Relaxed structures from a DFT study of an O vacancy near the interface of amorphous SiO2 on amorphous InGaZnO4

They can include metastable forms and reference structures, such as a clean host or a free molecule. Learned potentials proposed many of the starting structures, and made any amorphous part.

A reaction's end (Ga20HIn20O149Si35Zn20, charge +1), relaxed in r2SCAN:
245
Lattice="11 0 0 0 11 0 0 0 26.3236" pbc="T T T"
O 6.888 4.499 0.079
Si 9.303 10.032 0.061
O 7.605 9.946 0.179
O 4.662 10.242 0.217
O 9.768 0.518 0.267
O 6.776 1.818 0.379
O 4.672 3.578 0.432
Zn 0.444 5.794 0.591
O 1.6 7.415 0.61
Ga 6.26 0.107 0.742
Zn 8.911 2.094 0.655
O 1.971 10.376 0.895
In 5.507 5.817 0.985
O 9.553 5.994 1.022
O 6.759 7.449 1.145
O 10.014 9.051 1.163
In 2.08 1.502 1.903
Ga 0.928 8.815 1.895
In 8.735 7.557 1.994
O 0.986 4.68 2.134
O 9.018 3.227 2.185
O 6.045 10.855 2.524
O 4.449 5.522 2.709
Zn 4.542 9.522 2.66
Ga 10.651 3.615 2.884
Zn 2.731 4.546 2.948
O 2.737 8.584 2.854
O 6.002 2.928 3.135
O 10.87 7.454 3.054
O 3.425 0.169 3.211
O 0.465 1.988 3.182
O 0.534 10.054 3.365
Zn 7.851 2.539 3.525
O 3.116 2.761 3.516
O 8.194 8.642 3.7
Ga 5.664 4.59 3.84
Zn 3.676 7.17 3.84
O 7.098 5.738 3.949
Zn 7.394 10.355 3.885
In 5.048 1.288 4.01
Zn 0.587 6.029 4.145
Ga 2.221 10.043 4.11
O 8.571 0.88 4.261
O 5.167 8.342 4.25
O 10.348 4.506 4.533
In 10.666 0.685 4.638
O 2.484 5.813 4.562
In 10.067 8.447 4.736
Zn 6.9 7.522 4.897
Ga 2.587 2.278 5.224
O 6.167 10.975 5.294
O 1.761 0.648 5.384
O 7.311 3.224 5.544
O 4.827 4.675 5.472
In 8.416 5.026 5.453
O 2.661 9.13 5.652
O 8.761 7.062 5.829
O 4.292 1.961 5.916
O 10.541 10 5.934
O 0.323 7.098 5.986
Zn 5.042 9.388 5.97
Ga 3.169 5.063 6.227
O 10.151 1.923 6.314
O 1.899 3.633 6.313
In 7.971 1.317 6.373
Zn 10.902 3.707 6.403
Ga 1.876 7.793 6.629
Ga 5.654 3.589 6.768
O 6.285 8.001 6.903
O 9.518 4.87 7.302
O 3.007 6.527 7.281
In 1.988 10.635 7.263
Ga 10.03 6.754 7.403
O 6.17 1.918 7.604
O 6.677 4.985 7.635
O 4.244 10.197 7.562
O 8.1 10.646 7.631
Ga 4.564 1.007 7.676
Zn 10.003 10.004 7.793
O 4.04 4.048 7.91
Ga 7.54 8.902 7.902
O 2.801 1.374 8.174
O 1.614 8.756 8.223
O 9.255 8.221 8.271
Zn 10.409 1.777 8.388
O 8.539 2.298 8.439
Zn 5.738 6.661 8.372
O 0.371 0.127 8.538
Ga 2.45 3.142 8.453
Ga 7.98 4.079 8.639
O 0.605 3.372 8.734
O 0.403 6.28 8.698
Ga 6.894 1.465 9.379
In 2.319 7.01 9.39
O 4.373 7.645 9.434
O 5.086 0.729 9.65
Ga 10.789 4.815 9.601
O 6.843 9.026 9.62
In 4.778 9.628 9.74
O 6.664 3.309 9.919
Zn 4.892 4.152 9.884
O 8.961 4.985 9.922
Zn 0.964 9.71 10.037
O 3.182 3.085 10.247
O 6.246 6.061 10.431
O 3.446 5.612 10.576
O 2.88 10.156 10.729
O 7.701 0.685 10.838
O 10.303 10.331 10.829
In 8.365 9.595 10.925
In 3.166 1.167 10.959
O 1.412 8.035 11.087
Ga 7.913 5.859 11.234
O 0.525 5.026 11.287
Ga 4.764 6.736 11.335
O 9.759 2.54 11.387
Zn 2.343 4.294 11.514
O 8.941 7.323 11.662
Ga 10.562 0.916 11.785
In 7.731 2.648 11.817
O 1.268 1.617 11.914
O 4.761 8.504 12.026
O 5.697 2.497 12.327
In 0.158 6.926 12.35
Zn 10.562 3.858 12.579
O 7.608 4.642 12.583
In 2.703 8.95 12.738
O 7.574 9.473 12.848
O 3.59 1.11 13.041
O 4.56 5.706 13.062
O 9.915 0.075 13.366
O 2.427 4.17 13.44
O 2.19 6.873 13.388
Si 5.096 1.53 13.523
Ga 5.753 9.19 13.533
O 5.912 0.124 13.646
O 10.249 5.51 13.64
Zn 8.516 7.891 13.571
Zn 7.896 0.208 13.711
O 10.412 8.411 13.66
O 1.362 10.2 13.731
In 5.957 4.213 13.897
Si 3.105 5.615 13.886
In 1.872 2.013 13.963
O 8.194 2.1 13.993
O 10.835 2.685 14.111
Si 10.824 9.912 14.107
O 6.627 7.733 14.387
O 4.068 9.19 14.506
O 5.096 2.527 14.768
Si 9.45 2.542 14.956
Si 9.757 5.449 15.183
O 8.649 6.648 15.394
O 9.076 4.024 15.512
O 6.356 5.285 15.54
O 3.419 5.621 15.472
Si 6.992 6.721 15.618
O 10.335 10.03 15.661
O 2.082 1.988 15.944
Si 4.032 9.658 16.081
O 9.686 1.534 16.196
O 0.021 5.668 16.152
O 5.362 10.553 16.277
O 2.716 10.486 16.488
O 7.871 10.73 16.489
Si 9.476 10.989 16.634
O 4.398 3.702 17.036
Si 3.592 5.077 16.994
O 6.633 7.402 17.036
Si 2.442 0.976 17.115
O 4.186 8.424 17.103
Si 6.483 0.138 17.261
O 6.296 1.739 17.407
O 2.098 4.895 17.613
Si 0.575 5.427 17.64
Si 4.942 2.489 17.921
Si 5.239 7.464 17.867
O 3.761 1.386 17.986
O 4.451 6.066 17.955
O 9.922 10.698 18.15
O 1.243 0.912 18.2
O 0.528 6.868 18.377
O 10.618 4.406 18.463
O 6.4 10.486 18.747
Si 10.91 0.631 19.035
O 10.038 1.967 19.314
O 5.701 8.014 19.33
O 5.314 3.06 19.402
O 2.561 7.968 19.681
Si 10.345 3.477 19.752
Si 1.108 7.258 19.814
Si 5.812 9.537 19.911
O 4.285 9.866 20.364
O 0.284 10.932 20.433
O 3.088 3.958 20.485
O 0.119 8.299 20.556
O 0.641 3.394 20.709
Si 4.673 3.794 20.667
O 9.137 4.067 20.681
O 1.277 5.934 20.73
O 5.229 5.301 20.903
Si 3.286 8.728 20.921
Si 1.733 4.458 21.171
Si 0.573 9.646 21.347
O 6.666 9.689 21.273
O 3.994 7.572 21.835
O 2.135 9.493 21.76
O 4.956 2.933 22.009
Si 4.955 6.311 22.131
Si 8.826 3.882 22.252
O 7.563 2.905 22.446
O 6.41 6.876 22.499
O 10.767 9.777 22.723
O 1.884 4.492 22.791
O 8.851 7.951 22.811
Si 6.694 10.281 22.794
O 6.029 0.755 22.886
Si 6.129 2.349 22.935
O 10.139 3.337 23.03
O 8.499 5.311 22.998
O 8.272 10.514 23.122
Si 7.827 6.782 23.212
O 4.31 5.426 23.378
Si 9.381 9.382 23.398
O 6.01 9.318 23.881
Si 2.868 4.937 23.97
O 5.867 2.882 24.46
Si 10.51 3.394 24.606
O 2.343 6.225 24.811
O 7.58 6.834 24.828
O 0.652 2.287 24.943
O 2.902 3.588 24.99
O 9.624 9.274 24.986
O 2.905 0.783 25.173
O 10.878 4.884 25.174
O 2.819 8.979 25.158
O 9.072 3.151 25.36
Si 2.132 2.182 25.585
In 6.247 8.387 25.646
In 8.715 5.253 25.675
Si 2.773 7.467 25.777
Si 6.095 3.126 26.023
Si 3.064 10.356 26.009
H 3.942 3.651 26.079
O 4.35 7.176 26.191

A reaction's end (Ga20HIn20O149Si35Zn20, charge +1), relaxed in HSE06:
245
Lattice="11 0 0 0 11 0 0 0 26.3236" pbc="T T T"
Si 9.32 10.03 0.114
O 7.634 9.895 0.212
O 9.758 0.501 0.435
O 6.782 1.862 0.397
H 2.265 2.599 0.499
O 4.661 3.651 0.454
O 1.507 7.551 0.536
Zn 8.867 2.122 0.552
Zn 0.393 5.836 0.569
Ga 6.321 0.137 0.722
In 5.274 5.693 0.787
O 2.303 10.77 0.815
O 9.487 6.061 0.975
O 6.542 7.382 1.079
O 9.957 8.991 1.22
In 8.477 7.562 1.841
Ga 0.816 8.637 1.995
O 0.929 4.698 2.148
O 8.978 3.219 2.152
In 1.952 1.063 2.302
O 6.022 10.749 2.483
O 4.396 5.436 2.68
Zn 4.592 9.379 2.769
Ga 10.592 3.607 2.852
Zn 2.711 4.374 2.879
O 2.701 8.461 2.865
O 0.749 10.235 3.106
O 0.351 1.973 3.215
O 5.959 2.804 3.203
O 10.926 7.442 3.164
Zn 7.828 2.445 3.438
O 3.508 10.95 3.449
O 3 2.567 3.505
O 8.09 8.498 3.661
Ga 5.599 4.5 3.794
Zn 3.644 7.007 3.799
Zn 7.397 10.272 3.848
O 7.041 5.607 3.983
In 5.077 1.167 4.077
O 8.536 0.81 4.23
Zn 0.597 5.918 4.152
Ga 2.211 9.826 4.176
O 5.098 8.208 4.337
O 10.298 4.438 4.538
In 10.609 0.61 4.637
O 2.462 5.661 4.573
In 9.869 8.195 4.781
Zn 6.809 7.367 4.92
Ga 2.559 2.149 5.274
O 6.196 10.855 5.306
O 1.684 0.541 5.41
In 8.371 4.889 5.445
O 4.778 4.538 5.455
O 7.269 3.115 5.597
O 2.555 8.985 5.731
O 10.515 9.831 5.73
O 4.257 1.835 5.931
O 8.632 6.914 5.87
O 0.228 6.953 6.029
Zn 5.072 9.304 6.035
Ga 3.138 4.948 6.238
O 10.088 1.811 6.322
O 1.857 3.516 6.33
In 7.921 1.229 6.375
Zn 10.855 3.593 6.396
Ga 1.774 7.641 6.687
Ga 5.641 3.514 6.771
O 6.27 7.937 6.984
O 9.463 4.755 7.305
O 2.933 6.395 7.314
In 1.996 10.517 7.287
Ga 9.984 6.603 7.462
O 8.163 10.519 7.51
O 6.121 1.831 7.631
Zn 10.03 9.857 7.624
O 4.213 10.131 7.584
Ga 4.512 0.944 7.715
O 6.626 4.903 7.663
O 3.992 3.924 7.904
Ga 7.545 8.845 7.945
O 2.744 1.281 8.171
O 9.251 8.121 8.239
O 1.566 8.649 8.254
Zn 10.344 1.65 8.398
Zn 5.745 6.611 8.427
O 8.479 2.223 8.465
Ga 2.386 3.041 8.454
O 0.316 10.988 8.476
Ga 7.954 4.014 8.648
O 0.387 6.164 8.724
O 0.546 3.257 8.752
Ga 6.809 1.474 9.422
In 2.3 6.938 9.425
O 4.339 7.615 9.466
Ga 10.778 4.707 9.641
O 6.854 9.091 9.645
O 5.023 0.685 9.686
In 4.753 9.587 9.786
O 6.613 3.299 9.939
Zn 4.818 4.064 9.854
O 8.949 4.923 9.924
Zn 0.903 9.652 10.053
O 3.11 3.01 10.249
O 6.295 6.129 10.434
O 3.488 5.546 10.574
O 2.847 10.123 10.766
O 7.648 0.71 10.852
O 10.289 10.363 10.88
In 3.13 1.121 11.029
In 8.336 9.69 10.97
O 1.39 7.982 11.094
Ga 7.935 5.841 11.237
O 0.531 4.988 11.304
Ga 4.782 6.711 11.337
O 9.754 2.502 11.442
Zn 2.35 4.265 11.531
O 8.968 7.287 11.687
Ga 10.575 0.904 11.894
In 7.734 2.623 11.858
O 1.274 1.602 12.004
O 4.76 8.489 12.032
O 5.706 2.5 12.35
In 0.134 6.914 12.365
Zn 10.558 3.845 12.601
O 7.598 4.621 12.573
In 2.701 8.913 12.754
O 7.585 9.49 12.883
O 3.6 1.138 13.083
O 4.575 5.707 13.066
O 2.204 6.861 13.383
O 9.924 0.043 13.451
Si 5.115 1.541 13.545
O 2.462 4.175 13.458
Ga 5.761 9.192 13.531
O 10.242 5.499 13.641
Zn 8.515 7.887 13.568
O 5.926 0.136 13.661
O 10.412 8.386 13.712
O 1.369 10.135 13.75
Zn 7.901 0.186 13.901
In 5.969 4.223 13.905
Si 3.128 5.623 13.896
In 1.911 2.072 14.023
O 8.232 2.101 14.031
O 10.863 2.697 14.134
Si 10.844 9.876 14.167
O 6.63 7.735 14.393
O 4.089 9.224 14.499
O 5.123 2.544 14.78
Si 9.484 2.561 14.982
Si 9.77 5.464 15.188
O 8.655 6.65 15.39
O 9.111 4.037 15.542
O 6.375 5.29 15.535
O 3.443 5.643 15.476
Si 7.005 6.724 15.619
O 10.39 10.025 15.732
O 2.087 2.001 15.993
O 0.046 5.724 16.118
Si 4.071 9.69 16.071
O 9.759 1.559 16.212
O 5.404 10.579 16.273
O 7.912 10.811 16.404
O 2.767 10.518 16.498
Si 9.524 0.026 16.654
Si 3.599 5.125 17.009
O 6.669 7.401 17.038
O 4.381 3.738 17.062
O 4.235 8.441 17.06
Si 6.53 0.195 17.227
Si 2.473 0.988 17.153
O 6.308 1.786 17.388
O 2.096 4.984 17.611
Si 0.59 5.566 17.618
Si 4.96 2.53 17.935
Si 5.274 7.501 17.858
O 3.791 1.417 18.01
O 4.469 6.114 17.956
O 1.28 0.875 18.236
O 0.589 7.064 18.239
O 9.896 10.796 18.194
O 10.596 4.613 18.475
O 6.54 10.529 18.698
Si 10.917 0.724 19.057
O 10.123 2.117 19.258
O 5.742 8.096 19.295
O 5.365 3.107 19.399
O 2.621 8.218 19.543
Si 10.36 3.629 19.733
Si 1.203 7.447 19.668
Si 5.915 9.615 19.869
O 4.401 10.029 20.292
O 0.224 0.054 20.485
O 3.137 3.962 20.472
O 1.464 6.074 20.46
O 0.209 8.416 20.495
O 0.662 3.595 20.671
Si 4.726 3.858 20.66
O 9.129 4.143 20.674
O 5.233 5.389 20.836
Si 3.36 8.914 20.811
Si 1.807 4.63 21.054
O 6.783 9.739 21.215
Si 0.625 9.748 21.33
O 4.08 7.737 21.677
O 2.211 9.664 21.666
O 5.044 3.032 22.007
Si 5.024 6.472 22.012
Si 8.855 3.959 22.254
O 6.51 6.971 22.355
O 7.623 2.963 22.491
O 1.905 4.856 22.645
O 10.869 9.784 22.74
Si 6.792 10.326 22.741
O 6.114 0.792 22.787
Si 6.181 2.385 22.94
O 8.944 7.997 22.851
O 10.202 3.455 22.993
O 8.515 5.378 23.017
O 8.365 10.556 23.101
Si 7.858 6.867 23.192
O 4.36 5.699 23.302
Si 9.47 9.433 23.42
Si 2.896 5.232 23.84
O 6.111 9.34 23.801
O 5.874 2.805 24.471
Si 10.599 3.496 24.56
O 2.98 3.866 24.73
O 2.306 6.507 24.666
O 0.797 2.44 24.836
O 7.551 6.909 24.794
O 3.104 1.068 25.029
O 9.714 9.373 25.012
O 10.891 4.993 25.15
O 2.786 9.221 25.15
Si 2.342 2.494 25.319
O 9.192 3.187 25.328
In 8.682 5.27 25.607
In 6.155 8.428 25.595
Si 2.7 7.685 25.712
Si 3.249 10.637 25.851
Si 5.997 3.159 26.037
O 4.237 7.313 26.175
O 6.885 4.523 26.274
O 4.837 10.363 26.252

A reaction's end (Ga20HIn20O149Si35Zn20, charge +1), relaxed in HSE06:
245
Lattice="11 0 0 0 11 0 0 0 26.3236" pbc="T T T"
Si 9.287 10.039 0.038
O 6.863 4.512 0.081
O 9.751 0.522 0.228
O 7.593 9.951 0.172
O 4.651 10.285 0.174
O 6.763 1.827 0.375
O 4.66 3.572 0.412
Zn 8.898 2.1 0.621
Zn 0.432 5.821 0.596
O 1.601 7.439 0.61
Ga 6.24 0.113 0.723
O 1.982 10.392 0.886
In 5.489 5.831 0.977
O 9.54 6.017 1.039
O 6.772 7.435 1.106
O 10.004 9.069 1.144
In 2.062 1.483 1.907
Ga 0.934 8.842 1.893
In 8.732 7.597 1.973
O 0.967 4.7 2.146
O 9.021 3.207 2.176
O 6.033 10.849 2.503
O 4.452 5.511 2.697
Zn 4.534 9.53 2.689
Ga 10.643 3.612 2.878
Zn 2.723 4.536 2.945
O 2.731 8.595 2.861
O 10.868 7.49 3.058
O 3.418 0.171 3.227
O 0.455 1.99 3.179
O 5.99 2.913 3.162
O 0.551 10.102 3.32
Zn 7.844 2.533 3.512
O 3.091 2.751 3.51
O 8.181 8.639 3.688
Ga 5.644 4.577 3.847
Zn 3.659 7.169 3.834
Zn 7.385 10.363 3.872
In 5.036 1.278 4.012
O 7.076 5.715 3.969
Zn 0.578 6.031 4.118
Ga 2.204 10.048 4.118
O 8.562 0.881 4.267
O 5.154 8.329 4.259
O 10.332 4.507 4.521
In 10.655 0.68 4.622
O 2.474 5.809 4.556
In 10.032 8.415 4.74
Zn 6.886 7.505 4.888
Ga 2.575 2.267 5.219
O 6.145 10.969 5.274
O 1.742 0.644 5.386
In 8.416 5.019 5.439
O 4.802 4.658 5.475
O 7.308 3.23 5.559
O 2.629 9.128 5.657
O 8.746 7.047 5.816
O 4.276 1.948 5.902
O 10.553 9.978 5.879
O 0.307 7.089 5.988
Zn 5.051 9.386 5.976
Ga 3.145 5.053 6.224
O 10.14 1.912 6.306
O 1.884 3.626 6.296
In 7.969 1.333 6.373
Zn 10.887 3.697 6.391
Ga 1.857 7.786 6.633
Ga 5.646 3.595 6.771
O 6.288 8.006 6.919
O 9.503 4.871 7.29
O 2.979 6.513 7.282
In 1.973 10.627 7.258
Ga 10.025 6.739 7.402
O 6.147 1.918 7.598
O 4.233 10.201 7.558
O 8.123 10.629 7.554
Ga 4.54 1.013 7.655
O 6.652 4.978 7.654
Zn 10.009 9.982 7.733
O 4.012 4.023 7.908
Ga 7.546 8.916 7.898
O 2.777 1.366 8.139
O 9.25 8.211 8.246
O 1.614 8.751 8.225
Zn 10.39 1.764 8.383
O 8.512 2.3 8.432
Zn 5.753 6.68 8.392
O 0.351 0.103 8.522
Ga 2.427 3.119 8.454
Ga 7.967 4.079 8.636
O 0.588 3.365 8.729
O 0.401 6.274 8.702
Ga 6.839 1.503 9.384
In 2.317 7.013 9.391
O 4.362 7.661 9.447
O 5.053 0.74 9.642
Ga 10.789 4.811 9.603
O 6.841 9.091 9.606
In 4.754 9.645 9.708
O 6.642 3.329 9.924
Zn 4.855 4.133 9.857
O 8.962 4.964 9.918
Zn 0.949 9.706 10.05
O 3.147 3.059 10.249
O 6.276 6.121 10.432
O 3.468 5.606 10.559
O 2.882 10.161 10.74
O 7.678 0.723 10.812
O 10.291 10.351 10.849
In 8.339 9.675 10.919
In 3.164 1.161 11.004
O 1.412 8.02 11.094
Ga 7.927 5.855 11.229
O 0.523 5.021 11.288
Ga 4.774 6.741 11.329
O 9.767 2.517 11.425
Zn 2.348 4.309 11.509
O 8.968 7.293 11.676
Ga 10.579 0.907 11.843
In 7.744 2.643 11.824
O 1.283 1.597 11.968
O 4.749 8.489 12.053
O 5.724 2.484 12.333
In 0.146 6.921 12.352
Zn 10.571 3.851 12.594
O 7.604 4.63 12.566
In 2.708 8.918 12.751
O 7.57 9.485 12.828
O 3.61 1.142 13.066
O 4.568 5.696 13.056
O 9.93 0.047 13.405
O 2.446 4.17 13.437
O 2.202 6.858 13.385
Si 5.125 1.538 13.536
Ga 5.757 9.189 13.537
Zn 8.518 7.9 13.55
O 5.922 0.125 13.67
O 10.268 5.498 13.655
O 10.412 8.389 13.681
O 1.371 10.142 13.744
Zn 7.906 0.195 13.77
In 5.974 4.226 13.89
Si 3.121 5.611 13.886
In 1.903 2.053 13.991
O 8.228 2.09 14
O 10.858 2.679 14.128
Si 10.838 9.88 14.135
O 6.667 7.761 14.409
O 4.088 9.192 14.521
O 5.14 2.546 14.766
Si 9.474 2.532 14.968
Si 9.774 5.44 15.195
O 8.669 6.633 15.406
O 9.102 4.011 15.525
O 6.367 5.305 15.518
O 3.432 5.611 15.469
Si 7.022 6.727 15.624
O 10.346 10.007 15.687
O 2.094 1.96 15.962
Si 4.058 9.654 16.092
O 9.71 1.518 16.201
O 0.035 5.667 16.162
O 5.379 10.557 16.296
O 2.743 10.471 16.511
O 7.885 10.743 16.502
Si 9.493 10.98 16.65
O 4.4 3.698 17.044
Si 3.608 5.08 16.994
O 6.666 7.388 17.049
Si 2.46 0.956 17.134
O 4.223 8.416 17.102
Si 6.497 0.144 17.278
O 6.301 1.741 17.431
O 2.115 4.916 17.614
Si 0.589 5.433 17.646
Si 4.944 2.491 17.935
O 4.476 6.064 17.946
Si 5.27 7.457 17.869
O 3.77 1.385 18.001
O 1.266 0.875 18.22
O 9.933 10.691 18.164
O 0.53 6.871 18.384
O 10.644 4.405 18.467
O 6.418 10.485 18.758
Si 10.926 0.619 19.046
O 10.07 1.965 19.304
O 5.724 8.013 19.329
O 5.305 3.071 19.411
Si 10.359 3.473 19.747
O 2.561 7.972 19.682
Si 1.112 7.261 19.819
Si 5.824 9.533 19.911
O 4.295 9.855 20.357
O 3.085 3.952 20.517
O 0.278 10.93 20.452
O 0.128 8.3 20.564
O 0.64 3.403 20.721
Si 4.67 3.793 20.681
O 9.135 4.044 20.658
O 1.286 5.938 20.729
O 5.222 5.299 20.916
Si 3.291 8.728 20.917
Si 1.729 4.465 21.185
O 6.67 9.692 21.272
Si 0.583 9.643 21.355
O 3.99 7.572 21.831
O 2.146 9.5 21.755
O 4.966 2.926 22.012
Si 4.944 6.312 22.137
Si 8.824 3.884 22.23
O 7.57 2.903 22.438
O 6.392 6.879 22.515
O 10.784 9.756 22.736
O 1.865 4.515 22.804
O 8.841 7.956 22.789
Si 6.714 10.288 22.787
O 6.046 0.757 22.889
Si 6.141 2.349 22.933
O 8.491 5.322 22.931
O 10.131 3.358 23.026
O 8.294 10.521 23.09
Si 7.829 6.778 23.186
O 4.29 5.431 23.379
Si 9.382 9.377 23.382
O 6.045 9.327 23.881
Si 2.853 4.948 23.979
O 5.882 2.887 24.454
Si 10.492 3.433 24.601
O 2.343 6.236 24.827
O 7.6 6.821 24.805
O 0.626 2.33 24.962
O 2.883 3.6 24.996
O 9.594 9.265 24.972
O 2.864 0.799 25.153
O 10.845 4.921 25.172
O 2.811 8.994 25.151
O 9.055 3.192 25.352
Si 2.107 2.195 25.591
In 6.277 8.379 25.622
In 8.699 5.271 25.706
Si 2.771 7.488 25.779
Si 6.086 3.133 26.016
Si 3.058 10.379 25.988
H 3.933 3.641 26.061
O 4.348 7.198 26.191
